Relaxed structures from a DFT study of a free-standing 0.83 nm diameter [2-1-10] nanowire of MoP (P-6m2); 12 atoms per repeat

They can include metastable forms, forms that only their symmetry keeps from distorting, and reference structures, such as a clean host or a free molecule. Many lattices were held, and may come from another functional.

A wire (6 Mo and 6 P atoms), relaxed in PBEsol:
12
Lattice="3.2359 0 0 0 19 0 0 -9.5 16.4545" pbc="T F F"
Mo 1.618 3.992 5.292
P 0 2.301 5.88
P 0 5.652 5.942
Mo 0 3.929 7.721
Mo 0 1.033 7.765
Mo 0 7.129 7.897
P 1.618 5.496 8.547
P 1.618 8.707 8.737
P 1.618 2.232 8.865
Mo 1.618 6.987 10.343
Mo 1.618 4.063 10.394
P 0 5.479 11.345

A wire (6 Mo and 6 P atoms), relaxed in r2SCAN:
12
Lattice="3.2359 0 0 0 19 0 0 -9.5 16.4545" pbc="T F F"
Mo 1.618 3.981 5.26
P 0 2.291 5.867
P 0 5.651 5.907
Mo 0 3.943 7.71
Mo 0 1.018 7.76
Mo 0 7.137 7.887
P 1.618 5.507 8.564
P 1.618 8.715 8.743
P 1.618 2.211 8.882
Mo 1.618 4.057 10.406
Mo 1.618 7.009 10.363
P 0 5.48 11.379

A wire (6 Mo and 6 P atoms, net moment 0.8 μB), relaxed in r2SCAN:
12
Lattice="3.2359 0 0 0 19 0 0 -9.5 16.4545" pbc="T F F"
Mo 1.618 3.983 5.262
P 0 2.289 5.864
P 0 5.651 5.902
Mo 0 3.942 7.719
Mo 0 1.017 7.756
Mo 0 7.137 7.888
P 1.618 5.506 8.561
P 1.618 8.714 8.744
P 1.618 2.211 8.883
Mo 1.618 4.058 10.405
Mo 1.618 7.01 10.362
P 0 5.48 11.379
